Relaxed structures: amorphous As22In17S61

A learned potential made each cell by melting and quenching, and DFT then relaxed it at 0 K.

A cell of the glass, with its volume free (As21In17S60), relaxed in r2SCAN+rVV10:
98
Lattice="13.5398 0 0 0 13.5398 0 0 0 13.5398" pbc="T T T"
S 0.041 10.07 0.142
S 3.537 4.981 0.547
S 5.223 8.325 0.559
In 9.69 0.333 0.736
In 10.999 10.077 0.718
S 7.668 12.319 0.67
In 2.641 2.422 0.977
S 0.361 3.633 1.123
As 8.555 3.525 1.359
As 4.307 11.66 1.511
In 0.344 12.483 1.451
S 8.617 9.314 1.692
S 11.644 7.879 1.999
S 11.383 12.227 1.971
As 5.722 1.2 2.171
S 1.638 7.66 2.226
S 9.859 2.107 2.461
S 6.509 3.385 2.535
As 7.805 11.295 2.629
S 2.32 11.238 2.743
As 13.425 8.926 2.917
S 3.66 1.561 3.049
S 5.6 10.623 2.98
S 0.547 0.848 3.209
S 4.686 6.936 3.636
In 9.536 8.053 3.719
As 3.96 4.74 3.841
S 9.058 5.604 3.816
S 6.561 0.296 4.047
S 12.085 4.123 4.168
As 2.445 7.503 4.363
As 12.225 0.873 4.522
In 1.716 12.655 4.834
S 2.022 5.372 4.911
S 13.255 7.686 4.894
S 7.339 8.815 5.005
In 6.913 2.515 5.082
S 10.675 9.936 5.133
As 10.368 4.812 5.483
S 12.944 2.878 5.557
S 5.143 4.342 5.716
S 12.903 12.704 5.806
S 9.342 2.753 5.862
As 4.124 9.786 5.939
In 6.069 6.784 5.951
S 3.051 0.593 6.358
As 12.384 9.162 6.436
S 2.082 10.561 6.549
In 8.62 10.044 6.749
S 8.592 12.602 6.778
S 5.374 11.306 7.114
S 11.052 7.503 7.222
S 7.954 5.785 7.299
As 1.148 1.444 7.428
S 4.339 8.032 7.422
S 6.248 1.978 7.5
S 12.548 6.297 7.949
As 10.393 13.39 8.024
S 2.22 3.349 8.132
In 8.292 3.291 8.201
In 3.049 12.324 8.264
In 6.896 13.361 8.674
S 10.828 11.305 8.824
S 8.07 9.122 8.928
S 1.042 0.084 9.192
In 5.604 9.651 9.198
S 10.884 3.648 9.318
S 9.057 0.871 9.571
In 7.733 6.555 9.635
S 4.601 0.374 9.703
As 11.855 5.537 10.023
As 2.642 2.728 10.246
S 13.207 9.574 10.169
S 3.412 10.676 10.222
S 10.193 7.113 10.39
S 7.554 4.149 10.462
S 3.799 4.659 10.539
S 6.715 11.59 10.667
S 5.696 7.572 10.84
As 11.896 11.341 10.86
S 0.562 3.554 11.08
As 4.663 12.312 11.307
In 9.666 3.156 11.571
S 1.535 7.394 11.774
S 10.15 10.4 11.938
As 13.15 8.421 12.088
S 11.107 1.019 12.237
As 4.977 4.171 12.47
As 6.942 8.494 12.584
S 4.394 2.035 12.733
As 10.072 6.904 12.759
In 13.266 1.97 12.862
In 1.33 5.2 12.89
S 10.894 4.869 13.067
S 7.85 6.467 13.131
S 1.508 0.254 13.229
S 7.938 2.136 13.2
S 4.027 9.846 13.537

A cell of the glass, with its volume free (As23In17S62), relaxed in r2SCAN+rVV10:
102
Lattice="13.6959 0 0 0 13.6959 0 0 0 13.6959" pbc="T T T"
S 7.231 1.417 0.187
S 10.096 13.467 0.173
As 10.589 1.997 0.262
In 5.428 13.264 0.327
S 7.277 11.488 0.508
As 3.698 7.01 0.575
S 10.489 6.294 0.718
S 13.616 3.916 0.908
As 6.905 5.869 0.944
S 12.929 11.638 0.899
S 3.814 11.279 1.022
S 4.813 5.143 1.383
As 2.597 1.864 1.802
S 1.351 0.041 1.914
S 1.126 5.369 1.96
In 5.945 9.661 2.065
S 4.61 0.915 2.412
S 10.828 2.329 2.455
S 8.198 8.441 2.585
In 10.082 4.688 2.721
S 7.54 4.696 2.965
As 12.498 7.543 2.99
In 3.421 12.459 3.229
S 9.178 12.43 3.259
S 11.976 9.679 3.388
S 1.597 4.438 3.677
S 4.675 7.904 3.678
In 9.571 10.039 3.856
S 5.845 11.375 3.981
In 6.913 6.878 4.19
S 11.193 6.239 4.327
S 0.618 7.705 4.418
S 2.29 11.221 4.996
As 9.384 13.609 5.036
S 12.695 2.056 5.285
In 4.319 9.84 5.312
As 0.571 5.714 5.406
S 6.021 1.628 5.528
S 2.378 1.53 5.553
S 9.599 3.711 5.676
S 12.504 12.074 5.922
S 5.565 5.078 6.183
S 8.01 7.536 6.302
As 7.189 13.668 6.345
S 2.49 6.413 6.436
As 12.267 9.811 6.373
S 9.881 10.159 6.416
As 11.039 2.209 6.848
As 0.649 2.437 6.801
As 10.501 12.331 6.911
In 7.364 3.252 6.971
As 3.505 4.53 7.103
In 9.793 5.875 7.12
As 2.724 0.102 7.305
S 11.897 7.084 7.527
S 5.943 12.221 7.479
S 4.553 8.723 7.592
S 0.633 0.542 8.097
S 8.127 1.008 8.088
In 6.415 6.643 8.165
S 11.992 3.594 8.264
S 1.951 10.823 8.299
S 12.397 10.179 8.658
S 8.2 4.855 8.801
S 3.918 1.45 8.898
As 4.058 10.585 8.932
S 4.223 5.169 9.175
S 9.355 8.67 9.238
As 11.549 8.224 9.484
In 6.027 0.031 9.649
S 1.315 7.483 9.642
As 3.451 7.249 10.173
S 10.975 0.428 10.341
S 6.452 7.91 10.338
As 1.223 9.755 10.329
S 1.069 3.154 10.394
S 7.241 2.224 10.691
In 12.309 2.518 10.671
S 7.951 12.109 10.665
S 3.431 9.813 11.016
In 2.541 1.071 11.085
As 8.534 7.552 11.057
S 0.996 12.815 11.431
S 10.948 4.48 11.545
S 11.692 10.488 11.729
S 4.539 13.166 11.671
In 8.799 0.486 11.818
As 6.9 10.6 12.133
S 3.576 5.898 12.184
In 12.195 12.907 12.326
In 1.465 4.449 12.482
As 6.196 2.941 12.585
S 13.599 6.548 12.582
S 8.562 9.17 12.647
S 7.686 4.626 12.933
S 1.195 9.356 13.066
S 12.745 1.689 13.21
S 2.956 2.421 13.299
As 12.008 5.273 13.265
As 12.64 9.636 13.553
S 5.436 8.214 13.656
In 1.597 11.829 13.681

A cell of the glass, with its volume free (As21In17S60), relaxed in r2SCAN+rVV10:
98
Lattice="13.4756 0 0 0 13.4756 0 0 0 13.4756" pbc="T T T"
As 4.342 13.032 0.123
S 2.101 4.041 0.184
As 3.651 5.671 0.357
S 12.409 6.756 0.458
S 5.524 8.277 0.624
S 11.107 10.828 0.585
S 6.951 11.418 0.595
In 11.541 13.262 0.557
S 5.222 1.181 1.56
S 0.565 10.001 1.616
In 7.615 0.376 1.702
In 0.488 5.197 1.683
S 8.78 8.488 1.712
S 8.238 2.912 1.908
As 6.789 9.558 1.947
S 12.813 1.383 1.966
S 2.32 12.776 2.214
As 2.667 10.545 2.331
S 6.014 5.417 2.687
As 10.745 3.867 2.865
S 2.029 6.893 2.862
As 10.051 9.75 3.118
S 2.837 2.968 3.519
S 11.359 7.925 3.642
S 8.622 12.67 3.603
In 4.084 0.437 3.726
As 7.476 4.03 3.675
S 12.692 4.593 3.72
S 9.332 5.388 3.786
As 13.347 0.562 3.953
In 3.876 5.539 3.972
In 0.32 8.496 4.088
S 12.052 12.167 4.053
S 10.296 2.028 4.213
S 5.23 11.591 4.237
S 1.969 10.381 4.497
S 8.589 9.626 4.88
S 6.348 1.161 5.145
S 4.769 7.843 5.085
As 7.159 12.461 5.244
S 11.916 1.834 5.359
As 2.176 2.936 5.623
S 3.003 0.809 6.128
S 0.757 6.862 6.14
In 4.107 10.155 6.059
S 7.666 6.469 6.211
In 10.33 8.488 6.173
S 3.872 4.406 6.328
As 12.293 12.015 6.316
S 12.566 9.783 6.454
S 10.96 6.048 6.607
As 5.783 7.339 7.056
S 10.152 12.19 7.124
As 5.122 1.166 7.255
S 6.332 9.536 7.338
S 9.114 2.703 7.61
S 2.459 11.299 7.669
As 12.716 6.746 7.849
S 5.701 12.618 7.809
In 2.449 5.776 7.949
S 0.089 4.638 8.121
In 8.776 5.214 8.066
S 3.112 8.144 8.62
S 9.778 8.94 8.657
As 7.364 2.284 8.787
S 12.026 1.909 8.998
As 1.358 9.722 8.954
As 10.626 11.05 9.057
S 6.612 4.225 9.255
S 0.532 1.88 9.428
S 3.441 1.086 9.463
In 3.916 12.107 9.697
In 7.434 9.475 9.781
S 2.856 4.445 10.038
S 10.244 5.535 10.131
S 8.756 11.831 10.104
S 6.27 7.18 10.21
As 0.683 4.034 10.303
As 10.919 1.304 10.929
S 1.98 10.674 10.861
In 4.178 8.463 10.954
S 12.505 8.845 11.045
S 5.427 10.589 11.006
As 4.162 1.869 11.452
As 9.37 4.057 11.679
S 12.491 13.454 11.7
S 5.76 0.295 11.867
In 10.745 7.379 11.989
S 8.643 8.833 12.012
S 11.324 3.156 12.312
S 2.517 7.214 12.284
S 5.233 4.84 12.57
S 2.631 0.714 12.703
In 6.939 6.781 12.659
In 9.075 11.315 12.69
In 0.463 8.533 13.03
S 9.204 0.433 13.253
S 9.144 5.616 13.306

A cell of the glass, with its volume free (As23In17S62), relaxed in r2SCAN+rVV10:
102
Lattice="13.6721 0 0 0 13.6721 0 0 0 13.6721" pbc="T T T"
S 13.559 4.904 0.326
S 6.383 12.638 0.429
S 11.964 7.804 0.496
As 11.39 5.622 0.597
S 3.718 5.286 0.916
S 12.861 11.115 0.911
S 5.061 8.749 1.238
In 4.442 11.226 1.267
S 10.032 12.778 1.515
In 8.132 0.79 1.602
S 8.438 4.711 1.949
S 2.606 13.044 1.852
In 2.949 7.401 2.125
S 3.703 3.78 2.266
As 1.515 3.531 2.772
S 6.606 4.555 2.832
S 9.235 8.137 2.814
S 12.976 0.541 2.916
S 11.544 5.516 2.878
In 0.509 11.943 2.916
S 1.252 9.389 3.323
S 6.364 0.911 3.394
As 10.867 13.525 3.512
S 9.937 1.865 3.571
S 1.194 5.727 3.569
As 9.459 5.93 3.561
As 12.639 8.747 3.774
S 8.311 10.996 3.852
S 4.619 11.315 3.924
As 7.463 8.867 4.037
As 3.455 13.354 4.012
As 7.061 2.979 4.434
S 12.139 10.773 4.547
S 2.22 2.498 4.628
S 3.972 7.521 4.599
As 2.91 5.539 5.124
S 1.692 12.542 5.193
In 6.769 12.682 5.197
In 0.138 1.276 5.307
In 2.809 9.748 5.329
S 12.404 3.499 5.381
S 5.367 3.345 5.724
S 12.498 7.519 5.66
In 9.989 10.261 5.885
S 8.411 8.21 6.041
In 10.343 2.277 6.242
S 4.855 13.591 6.611
S 12.02 13.608 6.565
S 8.253 0.822 6.744
S 1.879 6.08 7.028
S 8.92 4.336 7.067
S 4.65 10.028 7.145
S 0.999 10.034 7.166
S 7.985 11.382 7.187
In 0.168 4.28 7.254
As 12.955 8.513 7.668
In 6.777 2.917 7.814
S 0.911 1.932 7.87
In 6.848 8.988 8.045
S 11.236 9.871 8.027
As 4.86 12.086 8.248
S 6.254 6.578 8.382
As 8.978 13.048 8.441
As 12.771 0.734 8.571
S 12.333 5.544 8.837
S 10.829 1.883 8.87
S 2.854 12.547 9.095
In 10.17 4.289 9.192
S 3.604 3.833 9.439
As 4.29 6.709 9.395
In 2.194 10.179 9.422
As 5.188 2.228 10.007
S 7.526 13.51 10.071
S 4.277 8.971 10.197
S 7.855 9.851 10.205
As 12.869 11.941 10.339
S 6.955 3.484 10.542
S 1.52 6.225 10.535
S 0.13 9.731 10.824
S 10.699 8.071 10.929
As 6.549 11.509 10.898
S 0.073 3.214 11.024
As 13.169 5.414 11.076
As 8.81 6.791 11.091
S 10.903 11.966 11.366
As 2.913 4.541 11.499
S 9.724 4.767 11.533
S 4.688 6.083 11.633
S 0.416 13.115 11.817
S 4.672 2.305 12.552
S 3.384 11.112 12.62
In 3.881 8.497 12.671
As 6.505 3.447 12.92
As 10.277 8.837 13.011
S 7.478 11.304 12.995
In 1.045 10.462 13.094
S 8.215 1.946 13.162
As 13.634 2.711 13.28
S 8.528 7.395 13.26
In 11.932 13.235 13.302
S 11.549 2.054 13.529
S 1.636 7.988 13.651

A cell of the glass, with its volume free (As21In17S60), relaxed in r2SCAN+rVV10:
98
Lattice="13.4249 0 0 0 13.4249 0 0 0 13.4249" pbc="T T T"
S 12.881 2.048 0.298
S 2.968 8.106 0.254
S 9.273 1.846 0.711
In 8.75 9.841 0.73
S 6.203 9.585 0.788
As 4.962 4.069 0.998
S 12.508 5.771 1.397
S 0.05 10.191 1.383
In 2.577 10.278 1.452
As 1.425 2.142 1.565
As 11.159 2.364 1.65
S 10.826 4.761 1.648
In 6.397 7.193 1.632
S 6.124 13.272 1.942
S 8.835 7.404 1.956
S 6.608 4.306 2.541
S 1.358 0.192 2.596
In 8.542 0.351 2.721
S 8.919 11.214 2.878
In 3.812 13.276 2.865
In 6.335 10.896 3.015
S 11.268 0.679 3.104
As 2.888 5.679 3.09
S 0.66 3.474 3.236
S 4.408 7.466 3.3
As 12.35 10.334 3.258
S 3.803 10.841 3.561
As 12.734 6.041 3.731
S 1.323 7.153 3.937
S 11.663 7.999 4.103
As 9.494 3.708 4.34
In 9.068 7.622 4.461
In 5.831 3.128 4.611
S 0.518 10.628 4.714
S 8.146 1.844 4.81
S 6.803 8.877 4.891
S 4.066 1.347 4.976
S 3.625 4.721 5.005
S 6.911 12.303 5.306
S 8.486 5.406 5.444
As 5.423 7.129 5.401
In 1.727 2.919 5.496
In 11.703 1.076 5.628
S 11.029 3.421 5.927
S 10.706 12.209 5.861
S 0.679 0.726 6.033
In 1.86 6.736 6.749
S 3.87 8.203 6.654
S 9.871 9.045 6.724
In 12.416 10.562 6.726
S 2.877 11.767 6.701
In 4.998 12.987 6.717
S 0.622 4.647 6.94
In 8.412 11.099 6.869
S 6.48 3.427 7.032
S 13.299 8.213 7.495
S 7.115 6.965 8.111
As 5.05 4.566 8.197
As 8.035 1.026 8.445
S 6.189 10.399 8.38
S 3.488 2.863 8.487
S 12.078 1.434 8.56
S 9.192 4.14 8.645
As 0.743 0.591 8.728
As 2.464 10.943 8.714
S 5.919 0.418 8.817
S 0.208 11.705 8.768
S 9.107 12.456 8.94
In 9.221 8.073 9.07
As 11.328 4.613 9.243
As 5.866 8.357 9.346
S 10.889 10.029 9.718
As 1.975 3.861 9.844
S 2.522 6.162 9.753
In 12.804 8.26 9.922
S 3.244 12.588 10.018
S 6.078 4.455 10.308
S 10.838 6.586 10.364
In 7.45 11.297 10.527
S 8.268 1.584 10.671
As 8.406 3.806 10.736
As 11.761 1.301 10.847
S 7.536 8.71 10.93
S 0.509 0.903 11.1
S 0.922 6.308 11.078
As 4.937 2.48 11.2
S 11.442 3.585 11.27
S 0.811 9.689 11.434
As 4.119 11.296 11.755
S 3.041 3.494 11.86
As 11.193 10.773 11.942
S 5.934 12.52 12.024
S 9.212 11.782 12.45
As 0.891 8.017 12.893
S 10.771 8.873 13.017
S 5.964 2.423 13.175
S 5.478 5.862 13.213
S 2.959 12.278 13.419

A cell of the glass, with its volume free (As23In17S62), relaxed in r2SCAN+rVV10:
102
Lattice="13.7144 0 0 0 13.7144 0 0 0 13.7144" pbc="T T T"
In 9.662 12.59 0.138
S 7.085 4.333 0.222
As 2.377 0.948 0.55
S 1.512 12.532 0.532
S 11.702 0.198 0.696
S 6.264 8.195 0.931
S 9.796 10.127 1.022
As 11.931 6.227 1.216
S 9.632 6.68 1.225
In 5.038 5.268 1.277
As 12.122 9.721 1.283
S 1.266 6.391 1.539
S 10.14 2.915 1.867
S 3.595 3.376 1.895
As 4.193 9.02 1.873
S 4.742 11.114 2.084
S 8.197 12.754 2.199
In 8.456 4.742 2.393
S 1.166 10.097 2.614
S 6.561 1.994 2.838
S 0.277 2.221 2.993
In 1.671 4.409 2.995
As 9.412 11.006 3.147
S 11.795 8.561 3.179
As 0.521 12.256 3.151
As 4.85 0.571 3.384
S 6.24 5.838 3.46
S 7.802 9.579 3.734
In 8.913 1.301 3.755
As 13.68 9.328 4.389
S 2.347 12.698 4.381
S 11.16 0.456 4.504
As 12.249 2.376 4.692
In 6.245 3.693 4.833
S 8.81 3.775 4.783
As 6.15 12.526 4.812
S 12.957 11.359 4.889
In 1.678 1.294 4.96
S 4.17 1.916 5.112
S 3.411 7.59 5.253
S 1.588 4.762 5.465
S 10.228 6.89 5.529
S 7.649 0.143 5.798
In 8.561 8.839 5.962
As 3.61 5.458 6.103
As 5.074 8.796 6.144
S 13.529 1.715 6.456
S 4.859 12.327 6.626
S 10.726 10.207 6.676
S 6.588 7.226 6.826
S 11.566 4.462 7.098
As 9.471 5.393 7.067
In 5.434 0.897 7.393
S 6.418 3.256 7.438
S 0.29 7.257 7.509
In 11.666 8.003 7.549
S 3.779 9.185 8.05
S 7.713 10.184 8.083
S 0.653 10.726 8.179
S 3.216 5.75 8.3
S 9.96 13.016 8.305
S 3.21 1.626 8.63
As 9.84 10.803 8.694
S 11.651 3.357 8.832
S 9.844 6.839 8.909
In 4.529 3.808 9.04
As 0.904 8.645 9.136
In 7.455 7.842 9.31
As 12.752 11.143 9.707
As 8.358 3.938 9.841
S 4.754 8.836 9.789
S 6.386 0.193 9.927
S 13.267 4.025 9.884
S 12.443 8.882 10.013
S 6.746 5.42 10.218
As 5.344 11.134 10.228
As 9.583 0.089 10.41
S 3.263 11.815 10.766
In 3.695 0.68 10.923
S 11.533 1.203 11.045
As 6.975 2.002 11.072
As 12.634 5.708 11.317
S 5.008 2.997 11.478
S 9.622 11.856 11.482
S 9.755 4.372 11.57
S 1.074 6.366 11.573
S 8.071 8.351 11.737
S 0.087 11.319 11.661
S 1.463 1.559 12.213
S 6.123 10.879 12.389
In 13.25 13.561 12.477
As 5.488 8.592 12.61
In 8.309 6.126 12.766
S 7.92 1.242 12.935
S 3.92 5.978 12.856
In 10.352 2.298 13.183
S 12.407 4.577 13.329
As 1.881 5.177 13.363
S 4.461 0.413 13.48
S 3.218 9.129 13.498
In 3.786 11.641 13.466
S 12.337 7.998 13.553
